Relaxed structures: SrPdPt2O6

Biaxial strain was applied to SrPdPt2O6 in the (100) plane. Positive strain is tensile. Indices refer to the conventional cell of the ordered crystal (Cmmm). The atoms and the rest of the lattice relaxed, so that the only stress is the imposed one.

SrPdPt2O6 (Cmmm), relaxed in SOGGA (VASP):
{"group": "Cmmm", "cell": {"a": 7.307, "b": 10.31, "c": 3.217}, "sites": [["O", "4j", 0, 0.1726, 0.5], ["O", "8p", 0.2018, 0.3679, 0], ["Pd", "2b", 0, 0.5, 0], ["Pt", "4f", 0.25, 0.25, 0.5], ["Sr", "2a", 0, 0, 0]]}

SrPdPt2O6 (Cmmm), relaxed in HSE06 (our DFT code):
{"group": "Cmmm", "cell": {"a": 7.302, "b": 10.39, "c": 3.194}, "sites": [["O", "4j", 0, 0.1736, 0.5], ["O", "8p", 0.2007, 0.3664, 0], ["Pd", "2b", 0, 0.5, 0], ["Pt", "4f", 0.25, 0.25, 0.5], ["Sr", "2a", 0, 0, 0]]}

SrPdPt2O6 (Cmmm), +1.5% biaxial strain in the (100) plane, relaxed in r2SCAN (our DFT code):
{"group": "Cmmm", "cell": {"a": 7.264, "b": 10.566, "c": 3.267}, "sites": [["O", "4j", 0, 0.1702, 0.5], ["O", "8p", 0.201, 0.3656, 0], ["Pd", "2b", 0, 0.5, 0], ["Pt", "4f", 0.25, 0.25, 0.5], ["Sr", "2a", 0, 0, 0]]}

SrPdPt2O6 (Cmmm), +1.5% biaxial strain in the (100) plane, relaxed in PBEsol (our DFT code):
{"group": "Cmmm", "cell": {"a": 7.221, "b": 10.481, "c": 3.271}, "sites": [["O", "4j", 0, 0.1694, 0.5], ["O", "8p", 0.2009, 0.3658, 0], ["Pd", "2b", 0, 0.5, 0], ["Pt", "4f", 0.25, 0.25, 0.5], ["Sr", "2a", 0, 0, 0]]}

SrPdPt2O6 (Cmmm), +1.5% biaxial strain in the (100) plane, relaxed in SOGGA (VASP):
{"group": "Cmmm", "cell": {"a": 7.214, "b": 10.465, "c": 3.265}, "sites": [["O", "4j", 0, 0.1698, 0.5], ["O", "8p", 0.2006, 0.3658, 0], ["Pd", "2b", 0, 0.5, 0], ["Pt", "4f", 0.25, 0.25, 0.5], ["Sr", "2a", 0, 0, 0]]}

SrPdPt2O6 (Cmmm), +1.5% biaxial strain in the (100) plane, relaxed in HSE06 (our DFT code):
{"group": "Cmmm", "cell": {"a": 7.226, "b": 10.546, "c": 3.242}, "sites": [["O", "4j", 0, 0.1709, 0.5], ["O", "8p", 0.1998, 0.3645, 0], ["Pd", "2b", 0, 0.5, 0], ["Pt", "4f", 0.25, 0.25, 0.5], ["Sr", "2a", 0, 0, 0]]}

SrPdPt2O6 (Cmmm), +3% biaxial strain in the (100) plane, relaxed in r2SCAN (our DFT code):
{"group": "Cmmm", "cell": {"a": 7.18, "b": 10.722, "c": 3.316}, "sites": [["O", "4j", 0, 0.1678, 0.5], ["O", "8p", 0.2001, 0.3638, 0], ["Pd", "2b", 0, 0.5, 0], ["Pt", "4f", 0.25, 0.25, 0.5], ["Sr", "2a", 0, 0, 0]]}

SrPdPt2O6 (Cmmm), +3% biaxial strain in the (100) plane, relaxed in PBEsol (our DFT code):
{"group": "Cmmm", "cell": {"a": 7.13, "b": 10.636, "c": 3.32}, "sites": [["O", "4j", 0, 0.167, 0.5], ["O", "8p", 0.1999, 0.3639, 0], ["Pd", "2b", 0, 0.5, 0], ["Pt", "4f", 0.25, 0.25, 0.5], ["Sr", "2a", 0, 0, 0]]}

SrPdPt2O6 (Cmmm), +3% biaxial strain in the (100) plane, relaxed in SOGGA (VASP):
{"group": "Cmmm", "cell": {"a": 7.123, "b": 10.619, "c": 3.313}, "sites": [["O", "4j", 0, 0.1673, 0.5], ["O", "8p", 0.1995, 0.3639, 0], ["Pd", "2b", 0, 0.5, 0], ["Pt", "4f", 0.25, 0.25, 0.5], ["Sr", "2a", 0, 0, 0]]}

SrPdPt2O6 (Cmmm), +3% biaxial strain in the (100) plane, relaxed in HSE06 (our DFT code):
{"group": "Cmmm", "cell": {"a": 7.153, "b": 10.702, "c": 3.289}, "sites": [["O", "4j", 0, 0.1685, 0.5], ["O", "8p", 0.199, 0.3627, 0], ["Pd", "2b", 0, 0.5, 0], ["Pt", "4f", 0.25, 0.25, 0.5], ["Sr", "2a", 0, 0, 0]]}

SrPdPt2O6 (Cmmm), +4.5% biaxial strain in the (100) plane, relaxed in r2SCAN (our DFT code):
{"group": "Cmmm", "cell": {"a": 7.097, "b": 10.878, "c": 3.364}, "sites": [["O", "4j", 0, 0.1657, 0.5], ["O", "8p", 0.1993, 0.3622, 0], ["Pd", "2b", 0, 0.5, 0], ["Pt", "4f", 0.25, 0.25, 0.5], ["Sr", "2a", 0, 0, 0]]}

SrPdPt2O6 (Cmmm), +4.5% biaxial strain in the (100) plane, relaxed in PBEsol (our DFT code):
{"group": "Cmmm", "cell": {"a": 7.044, "b": 10.79, "c": 3.368}, "sites": [["O", "4j", 0, 0.165, 0.5], ["O", "8p", 0.199, 0.3624, 0], ["Pd", "2b", 0, 0.5, 0], ["Pt", "4f", 0.25, 0.25, 0.5], ["Sr", "2a", 0, 0, 0]]}

SrPdPt2O6 (Cmmm), +4.5% biaxial strain in the (100) plane, relaxed in SOGGA (VASP):
{"group": "Cmmm", "cell": {"a": 7.035, "b": 10.774, "c": 3.362}, "sites": [["O", "4j", 0, 0.1652, 0.5], ["O", "8p", 0.1987, 0.3623, 0], ["Pd", "2b", 0, 0.5, 0], ["Pt", "4f", 0.25, 0.25, 0.5], ["Sr", "2a", 0, 0, 0]]}

SrPdPt2O6 (Cmmm), +4.5% biaxial strain in the (100) plane, relaxed in HSE06 (our DFT code):
{"group": "Cmmm", "cell": {"a": 7.082, "b": 10.858, "c": 3.337}, "sites": [["O", "4j", 0, 0.1664, 0.5], ["O", "8p", 0.1984, 0.3612, 0], ["Pd", "2b", 0, 0.5, 0], ["Pt", "4f", 0.25, 0.25, 0.5], ["Sr", "2a", 0, 0, 0]]}

SrPdPt2O6 (Cmmm), +4.5% biaxial strain in the (100) plane, other dimensions held, relaxed in r2SCAN (our DFT code):
{"group": "Cmmm", "cell": {"a": 7.347, "b": 10.878, "c": 3.364}, "sites": [["O", "4j", 0, 0.1699, 0.5], ["O", "8p", 0.2001, 0.3635, 0], ["Pd", "2b", 0, 0.5, 0], ["Pt", "4f", 0.25, 0.25, 0.5], ["Sr", "2a", 0, 0, 0]]}

SrPdPt2O6 (Cmmm), +4.5% biaxial strain in the (100) plane, other dimensions held, relaxed in PBEsol (our DFT code):
{"group": "Cmmm", "cell": {"a": 7.312, "b": 10.79, "c": 3.368}, "sites": [["O", "4j", 0, 0.1696, 0.5], ["O", "8p", 0.1997, 0.3637, 0], ["Pd", "2b", 0, 0.5, 0], ["Pt", "4f", 0.25, 0.25, 0.5], ["Sr", "2a", 0, 0, 0]]}

SrPdPt2O6 (Cmmm), +4.5% biaxial strain in the (100) plane, other dimensions held, relaxed in SOGGA (VASP):
{"group": "Cmmm", "cell": {"a": 7.307, "b": 10.774, "c": 3.362}, "sites": [["O", "4j", 0, 0.17, 0.5], ["O", "8p", 0.1994, 0.3637, 0], ["Pd", "2b", 0, 0.5, 0], ["Pt", "4f", 0.25, 0.25, 0.5], ["Sr", "2a", 0, 0, 0]]}

SrPdPt2O6 (Cmmm), +4.5% biaxial strain in the (100) plane, other dimensions held, relaxed in HSE06 (our DFT code):
{"group": "Cmmm", "cell": {"a": 7.302, "b": 10.858, "c": 3.337}, "sites": [["O", "4j", 0, 0.1703, 0.5], ["O", "8p", 0.199, 0.3622, 0], ["Pd", "2b", 0, 0.5, 0], ["Pt", "4f", 0.25, 0.25, 0.5], ["Sr", "2a", 0, 0, 0]]}
